Relaxed surfaces of Cu2CdGeTeS3 (Cm)

Miller indices refer to the conventional cell with roughly a = 8.1 Å, b = 8.1 Å, c = 6.7 Å, beta = 125.5°. A slab's termination, or an adsorbate's site, needn't be the most stable one. Unless it was free, the lattice is the bulk crystal's, which may come from another functional.

A (001) slab (3 Cd, 6 Cu, 3 Ge, 9 S and 3 Te atoms), relaxed in r2SCAN+rVV10 with the first 12 atoms held:
24
Lattice="5.6436 0 0 -0.0292 5.6435 0 0 0 30.5605" pbc="T T F"
Cu 1.457 1.658 12.584
Cu 3.964 4.178 12.584
S 2.88 0.222 13.692
S 5.408 2.762 13.692
Cd 1.181 4.44 15.026
Ge 4.184 1.452 15.098
S 5.415 0.228 16.547
Te 2.759 2.87 16.678
Cu 1.062 1.451 17.977
Cu 4.169 4.574 17.977
S 2.506 0.034 19.086
S 5.593 3.138 19.086
Cu 4.289 4.158 8.167
S 0.303 2.836 8.261
S 2.618 5.472 8.259
Cd 4.13 1.497 9.591
Ge 1.44 4.172 9.696
S 2.683 2.943 11.146
Te 0.027 5.588 11.299
Cd 4.097 1.539 20.469
Ge 1.298 4.32 20.478
S 2.385 2.893 21.822
Cu 3.951 4.259 22.197
Te 0.147 0.175 22.263

A (130) slab (5 Cd, 10 Cu, 5 Ge, 15 S and 5 Te atoms), relaxed in r2SCAN+rVV10 with the first 14 atoms held:
40
Lattice="6.6369 0 0 0.3576 10.5349 0 0 0 26.1583" pbc="T T F"
Te 1.397 3.857 11.138
Cu 0.361 9.857 11.208
S 2.083 0.24 11.598
Ge 1.285 6.222 12.104
S 3.474 6.746 12.317
Cu 2.335 2.172 12.83
S 4.415 3.101 13.194
Cd 3.42 9.094 13.275
Te 6.06 9.877 13.595
Cu 4.667 5.343 13.665
S 6.746 6.261 14.055
Ge 5.59 1.708 14.561
S 1.143 2.232 14.774
Cu 0.361 8.193 15.287
S 1.119 5.194 7.212
Ge 6.085 3.79 7.723
S 2.322 1.641 8.111
Te 3.854 8.476 8.405
Cu 0.182 1.63 8.524
Cu 2.325 3.879 8.681
Cd 1.52 7.082 8.746
S 4.487 4.786 9.102
Ge 3.193 0.218 9.593
S 5.397 0.751 9.955
Cu 4.579 6.807 10.261
S 6.742 7.616 10.739
Cd 5.329 3.158 10.865
S 2.411 9.168 15.527
Cd 0.998 4.609 15.895
Te 3.694 5.392 16.073
Cu 2.066 0.786 16.367
S 4.455 1.819 16.535
Ge 3.57 7.801 16.9
Cu 5.274 3.785 17.296
S 5.751 8.278 17.255
Cd 6.034 0.171 17.545
Cu 0.585 6.822 18.162
S 0.373 4.63 18.303
S 2.327 8.085 18.798
Te 1.781 0.1 18.877

A (31-1) slab (5 Cd, 10 Cu, 5 Ge, 15 S and 5 Te atoms), relaxed in r2SCAN+rVV10 with the first 15 atoms held:
40
Lattice="6.7045 0 0 -0.464 10.3539 0 0 0 26.4702" pbc="T T F"
Cu 5.323 3.128 10.999
S 4.056 7.149 11.537
Ge 6.249 6.623 11.856
Te 5.581 0.845 12.139
Cu 0.77 10.213 12.369
S 6.183 4.489 12.651
Cd 1.855 3.541 12.89
S 0.676 8.077 13.167
Cu 2.88 7.574 13.474
S 2.077 1.24 14.012
Ge 4.271 0.715 14.331
Te 3.139 5.29 14.614
Cu 5.496 4.304 14.843
S 3.74 8.934 15.125
Cd 6.117 7.986 15.364
Te 3.327 2.656 7.184
S 3.586 5.106 7.605
S 4.889 9.463 7.899
Cu 5.23 1.284 8.076
Cd 5.817 5.142 8.577
S 6.558 2.765 9.102
Cu 0.018 9.422 9.059
Ge 2.031 2.22 9.434
Te 0.855 6.924 9.604
Cu 3.164 5.704 9.872
S 2.03 0.106 10.213
Cd 4.022 9.418 10.214
S 3.128 3.624 10.777
S 5.426 2.16 15.652
Cu 0.951 1.635 16.001
S 6.377 5.643 16.443
Ge 1.884 5.131 16.859
Te 0.652 9.706 17.193
Cu 3.039 8.628 17.437
Cd 3.869 1.785 17.598
S 1.712 3.043 17.65
Cu 4.887 6.49 17.829
S 2.775 6.519 18.341
Ge 5.51 8.655 18.762
S 3.841 10.127 19.006

A (12-1) slab (7 Cd, 14 Cu, 7 Ge, 21 S and 7 Te atoms), relaxed in r2SCAN+rVV10 with the first 20 atoms held:
56
Lattice="6.7957 0 0 -2.9402 14.99 0 0 0 26.0067" pbc="T T F"
S -2.597 14.009 11.425
S 3.023 10.38 11.585
Te 1.146 2.647 11.734
S 2.27 6.725 11.761
Cu 4.354 5.747 11.889
Cd -1.331 9.799 11.949
Ge 3.623 2.108 12.071
Cu -0.514 13.468 12.249
S 4.704 3.823 13.111
S 3.529 0.194 13.271
Te -1.288 7.451 13.42
S -0.163 11.529 13.448
Cu 1.92 10.551 13.575
Cd 3.03 14.604 13.635
Ge 1.189 6.913 13.758
Cu -0.007 3.282 13.935
S 2.27 8.627 14.798
S 1.095 4.999 14.957
S 0.343 1.343 15.134
Te 3.074 12.256 15.107
S 0.801 1.113 7.893
S 2.721 5.238 8.147
Cu -2.415 14.008 8.121
Te 3.134 7.678 8.256
S 4.068 11.893 8.405
Ge -0.952 7.343 8.495
Cd 2.91 0.567 8.967
Cu -0.843 11.054 9.203
Cu 4.214 4.146 9.387
S -0.077 9.116 9.808
Te 0.646 12.974 9.927
Cu 0.133 0.881 10.048
S 4.683 2.018 10.059
S -1.091 5.656 10.076
Cd 1.312 4.921 10.186
Cu 2.106 8.603 10.44
Ge 3.099 12.305 10.372
Cu 2.534 0.563 15.292
Cd 3.493 4.29 15.355
Ge -1.216 11.756 15.405
Cu 4.365 8.025 15.672
S 0.083 13.335 16.325
S -1.126 9.775 16.493
S 4.757 6.032 16.742
Cu 0.076 5.112 17
Ge 5.995 1.62 17.149
Te 3.447 2.143 17.213
Cd 1.247 9.139 17.232
Cu 2.655 12.76 17.615
Cd -1.219 14.795 17.803
Cu 4.025 9.818 17.905
S 0.317 3.192 18.138
Ge 3.816 7.369 18.36
S 3.247 14.733 18.452
Te 1.298 6.713 18.631
S 2.324 10.87 18.682

A (31-2) slab (5 Cd, 10 Cu, 5 Ge, 15 S and 5 Te atoms), relaxed in r2SCAN+rVV10 with the first 14 atoms held:
40
Lattice="6.7045 0 0 0.3049 10.4623 0 0 0 26.1311" pbc="T T F"
S 0.362 3.013 11.133
Cu 5.948 9.145 11.453
S 1.448 9.718 11.594
Ge 0.296 5.081 12.088
S 2.49 5.678 12.236
Cu 1.05 1.327 12.547
Te 3.407 2.185 13.085
Cd 2.712 8.095 13.078
S 5.088 8.932 13.582
Cu 3.665 4.603 13.902
S 5.869 5.175 14.043
Ge 4.717 0.538 14.537
S 0.206 1.135 14.685
Cu 5.776 7.246 14.996
S 6.797 4.296 7.244
Ge 5.006 2.982 7.624
Te 1.27 0.709 7.775
Cu 5.59 0.782 8.392
Cd 0.687 6.267 8.594
S 2.779 7.588 8.65
Cu 1.183 3.057 8.886
S 3.4 3.899 9.019
Ge 2.51 9.626 9.584
S 4.707 10.245 9.928
Cu 3.309 5.89 10.082
Cd 4.619 2.323 10.651
Te 5.67 6.732 10.658
Te 1.48 8.074 15.611
Cd 0.261 3.553 15.75
S 2.786 4.351 15.986
Cu 1.23 0.056 16.429
S 3.52 0.628 16.459
Cu 4.063 2.79 16.948
Ge 2.666 6.317 17.133
S 4.879 7.072 17.122
Cd 5.49 9.502 17.596
Cu 6.546 6.235 18.179
Te 6.11 2.914 18.345
S 0.266 0.541 18.42
S 1.773 6.137 19.092

A (11-1) slab (6 Cd, 12 Cu, 6 Ge, 18 S and 6 Te atoms), relaxed in r2SCAN+rVV10 with the first 20 atoms held:
48
Lattice="6.7045 0 0 -2.1376 10.322 0 0 0 29.2735" pbc="T T F"
S 3.119 1.575 11.619
S -1.302 6.736 11.619
Cd 1.855 3.707 12.154
Cd 4.138 8.868 12.154
S -0.522 3.209 12.996
S 1.762 8.37 12.996
Cu 3.212 0.203 13.44
Cu 5.496 5.364 13.44
Te 3.139 4.865 14.321
Te -1.282 10.026 14.321
Ge 6.249 1.842 14.817
Ge 1.828 7.003 14.817
S 4.056 1.387 15.231
S -0.365 6.548 15.231
Cu 2.88 3.124 16.187
Cu -1.541 8.285 16.187
S 0.676 2.687 16.583
S 2.96 7.848 16.583
Cd -0.588 4.82 17.119
Cd 1.696 9.981 17.119
S 1.947 2.353 8.21
S 4.193 7.231 8.176
Cd -0.036 6.551 8.49
Te 5.247 3.71 8.952
Te 1.14 9.074 9.021
Cu 0.982 4.123 9.167
Cu 3.679 9.09 9.192
Ge 1.943 0.883 9.785
Ge 4.143 5.828 9.918
S 6.501 0.424 10.407
S 1.974 5.609 10.484
Cu 5.25 2.249 11.101
Cu 0.778 7.539 11.099
S -0.679 9.526 17.892
S 3.737 4.3 17.991
Cu 0.8 1.345 18.416
Cu 3.063 6.455 18.409
Te 5.131 0.793 19.272
Te 0.653 6.024 19.348
Ge 3.664 2.83 19.767
Ge -0.548 8.341 19.819
S 3.9 7.805 20.126
S 1.603 2.308 20.306
Cu 0.09 3.9 20.593
Cu 2.24 9.193 20.693
Cd 4.565 5.742 21.088
S 0.276 9.086 21.649
S 4.826 3.465 21.651

A (221) slab (6 Cd, 12 Cu, 6 Ge, 18 S and 6 Te atoms), relaxed in r2SCAN+rVV10 with the first 16 atoms held:
48
Lattice="5.6436 0 0 0.1307 15.4773 0 0 0 24.6151" pbc="T T F"
Cu 1.256 0.907 11.123
S 0.171 14.457 11.244
S 5.476 2.709 11.329
Te 5.569 6.938 11.276
Cu 1.621 8.862 11.333
Cd 1.503 4.661 11.366
Ge 1.401 12.57 11.43
S 0.178 10.65 11.525
Cu 4.129 10.669 13.09
Te 2.667 1.223 13.242
S 2.913 8.742 13.211
Cu 4.363 3.146 13.3
S 2.705 12.472 13.296
Cd 4.376 14.423 13.332
Ge 4.143 6.854 13.397
S 2.92 4.935 13.492
Te 5.482 2.895 7.176
S 0.108 10.297 7.233
S 5.45 14.195 7.198
S 0.148 6.654 7.408
Cu 0.736 12.307 7.776
Cd 1.128 0.521 7.925
Ge 1.099 8.511 7.992
Cu 1.197 4.824 8.05
Cu 4.249 6.627 9.102
S 2.988 4.739 9.317
Te 2.772 12.74 9.265
Cu 4.65 14.59 9.269
Ge 4.206 2.819 9.408
S 2.816 8.439 9.382
Cd 4.387 10.548 9.417
S 3.006 0.898 9.573
S 0.081 3.075 15.165
Te 5.615 11.014 15.192
Cu 1.484 4.948 15.34
S 5.407 6.663 15.257
Cd 1.425 8.554 15.331
Ge 1.236 1.128 15.373
Cu 1.769 12.904 15.404
S 0.193 14.656 15.445
Cu 3.915 14.725 16.558
Cd 3.691 3.331 16.673
Cu 3.769 7.218 16.7
Ge 3.623 11.056 16.728
S 2.568 1.063 17.142
S 2.86 9.109 17.405
S 2.846 12.966 17.396
Te 2.357 5.421 17.716

A (311) slab (7 Cd, 14 Cu, 7 Ge, 21 S and 7 Te atoms), relaxed in r2SCAN+rVV10 with the first 20 atoms held:
56
Lattice="10.3366 0 0 -2.693 10.0083 0 0 0 25.9906" pbc="T T F"
Cd 4.211 2.268 11.249
S 5.874 7.956 11.162
Te 6.767 1.206 11.389
Cu 2.382 5.556 11.484
S 4.494 4.735 11.91
S 2.28 7.734 12.159
Ge 0.203 8.626 12.171
Cu 0.686 1.596 12.403
S 2.809 0.799 12.823
Cd 8.79 5.12 12.909
Te 1.009 4.057 13.049
Cu 6.96 8.408 13.145
S -1.264 7.586 13.57
S 9.551 0.577 13.819
Ge 7.474 1.47 13.832
Cu 5.264 4.448 14.064
S 7.387 3.651 14.483
Cd 3.031 7.971 14.569
Te 5.587 6.909 14.71
Cu 3.895 1.251 14.805
S 7.308 2.343 7.565
Te 5.568 5.693 7.931
Cu 5.327 3.151 8.099
Ge 7.746 0.283 8.184
Ge 1.2 2.939 8.405
S 3.06 9.143 8.524
Cd 3.104 6.627 8.643
S 3.454 2.245 8.839
Cu 3.824 0.105 8.88
S 1.365 5.106 9.465
Te -0.571 8.42 9.649
Cu 8.164 2.554 9.682
Cd 7.231 9.568 9.687
Cu -0.645 5.914 9.806
S 0.019 1.992 10.245
S 8.012 4.742 10.536
Ge 5.988 5.768 10.485
Cu 3.736 8.738 10.724
S 6.006 0.456 15.146
S 3.746 3.417 15.466
Ge 1.633 4.301 15.527
Cu -0.63 7.285 15.81
S 1.545 6.488 16.107
Cd -0.007 0.895 16.349
Te 0.087 9.687 16.522
Cu 8.263 4.063 16.687
S 0.188 3.342 16.914
Ge 6.292 7.3 17.154
S 8.295 6.303 17.277
Cu 6.62 0.074 17.436
Cd 5.14 4.026 17.504
Cu 2.917 7.517 17.656
S 6.109 9.455 17.752
S 1.93 9.399 18.186
Te 7.137 2.479 18.413
S 4.679 6.347 18.39

A (20-1) slab (3 Cd, 6 Cu, 3 Ge, 9 S and 3 Te atoms), relaxed in r2SCAN+rVV10 with the first 8 atoms held:
24
Lattice="6.7045 0 0 -1.9785 6.4059 0 0 0 24.6084" pbc="T T F"
S 5.561 0.843 11.19
Cu 1.061 1.426 11.278
Cu 3.676 4.971 11.278
Te 1.319 3.973 11.447
Cd 4.297 1.776 13.181
S 1.921 0.809 13.327
S 4.52 4.332 13.327
Ge 0.009 4.94 13.419
S 1.13 4.113 6.83
Te 5.77 0.69 7.324
Cu 1.264 2.237 7.884
Cu 2.961 4.538 7.884
Cd 0.124 4.855 8.981
Ge 4.511 1.618 9.343
S 2.298 0.998 9.396
S 4.45 3.916 9.396
S 1.11 4.127 15.228
Cu 1.164 1.803 15.271
Cu 3.347 4.762 15.271
Te 5.497 0.891 15.52
Cd -0.469 5.292 16.89
S 1.988 1.291 17.332
S 4.08 4.125 17.332
Ge 4.201 1.847 17.668

A (010) slab (3 Cd, 6 Cu, 3 Ge, 9 S and 3 Te atoms), relaxed in r2SCAN+rVV10:
24
Lattice="6.6369 0 0 -1.9739 6.5027 0 0 0 25.9238" pbc="T T F"
S 4.585 4.216 7.084
Cu 2.632 3.871 7.811
Te 5.852 0.828 8.597
Ge 5.416 3.361 8.902
S 0.964 4.056 9.093
Cd 1.481 6.467 9.487
Cu 2.277 3.21 10.75
S 4.373 4.135 10.787
Cu 4.423 6.473 10.987
S 1.935 0.967 11.186
Ge 3.122 0.19 12.962
S 5.36 0.667 12.962
Cd 5.345 3.216 12.962
Te 1.319 4.138 12.962
S 1.935 0.967 14.738
Cu 4.423 6.473 14.937
S 4.373 4.135 15.136
Cu 2.277 3.21 15.174
Cd 1.481 6.467 16.436
S 0.964 4.056 16.83
Ge 5.416 3.361 17.022
Te 5.852 0.828 17.327
Cu 2.632 3.871 18.113
S 4.585 4.216 18.84

A (111) slab (6 Cd, 12 Cu, 6 Ge, 18 S and 6 Te atoms), relaxed in r2SCAN+rVV10 with the first 16 atoms held:
48
Lattice="5.6436 0 0 -2.771 9.9583 0 0 0 32.2206" pbc="T T F"
S 2.913 9.154 13.303
Ge -1.501 7.341 13.858
S 2.92 5.478 14.331
Cu 4.363 3.686 14.496
Te 2.667 1.789 14.819
Cd 1.474 9.534 15.357
S -0.197 7.613 15.707
Cu 1.227 5.805 15.861
S 0.011 3.94 16.36
Ge 1.241 2.126 16.915
S 0.018 0.263 17.387
Cu -1.31 8.431 17.552
Te 2.638 6.534 17.876
Cd 4.216 4.319 18.414
S 2.545 2.399 18.763
Cu 3.969 0.591 18.917
S 0.239 9.545 7.261
S 0.138 5.971 8.091
Ge 1.065 7.91 8.301
Te -0.259 2.324 8.468
Cd 1.442 0.276 9.135
Cu 1.191 4.297 9.061
S 2.817 8.097 9.627
Cu -1.427 6.26 9.748
S 2.964 4.445 10.33
Ge 4.174 2.568 10.727
S 2.922 0.731 11.209
Cu 1.611 8.913 11.443
Te -0.054 6.988 11.793
Cd 1.47 4.738 12.371
S -0.195 2.815 12.605
Cu 1.273 1.047 12.789
S -0.02 8.681 19.427
Ge 1.214 6.855 19.973
S -0.032 5.023 20.461
Cu 1.447 3.234 20.627
Te -0.251 1.321 20.918
Cd -1.48 9.019 21.503
S 2.521 7.076 21.816
Cu -1.44 5.424 22.262
S 2.786 3.556 22.444
Ge 3.923 1.662 23
Cu 0.873 7.576 23.207
S 0.054 9.678 23.513
Cd 0.772 4.08 23.889
Cu 1.084 0.688 24.263
Te -0.674 6.235 24.59
S -0.487 2 24.845

A (11-2) slab (6 Cd, 12 Cu, 6 Ge, 18 S and 6 Te atoms), relaxed in r2SCAN+rVV10 with the first 16 atoms held:
48
Lattice="5.6436 0 0 -2.6836 10.1168 0 0 0 32.2408" pbc="T T F"
Cu 4.187 4.282 13.207
S 0.236 5.807 13.557
Cd -1.181 7.938 13.791
S 0.258 9.96 14.315
Cu 1.65 1.64 14.872
S 2.763 3.658 14.911
Ge 1.459 5.448 15.445
Te 2.885 7.49 16.025
Cu 1.474 9.624 16.216
S 0.207 1.032 16.565
Cd 4.434 3.163 16.799
S 0.229 5.185 17.323
Cu -1.062 6.982 17.881
S 0.051 9 17.92
Ge 1.43 0.673 18.454
Te 2.856 2.715 19.034
S 3.002 5.1 7.604
S -2.365 9.573 7.946
Cu 1.367 3.853 8.19
Cd 2.179 7.443 8.283
S -0.325 2.815 8.967
Cu 4.555 0.517 9.187
Ge 4.267 4.787 9.444
Te -0.062 6.958 9.916
Cu -1.678 9.045 10.034
S 2.854 0.383 10.576
Cd 1.55 2.584 10.81
S 2.98 4.639 11.314
Cu 1.615 6.421 11.801
S 2.788 8.417 11.914
Ge 4.163 0.094 12.426
Te -0.057 2.142 13.029
Cu 1.424 4.83 19.242
S 3.131 6.361 19.561
Cd 1.676 8.457 19.834
S 0.132 0.414 20.295
Cu 4.484 2.209 21.012
S 0.026 4.223 20.981
Ge -1.311 5.992 21.458
Te 0.05 8.098 22.051
Cu 1.17 0.062 22.303
S 2.903 1.647 22.572
Cd 1.575 3.924 23.07
Cu 2.197 7.764 23.26
S 3.201 5.792 23.356
Ge 4.753 1.424 23.757
S 2.969 9.603 24.163
Te -0.058 3.26 25.207
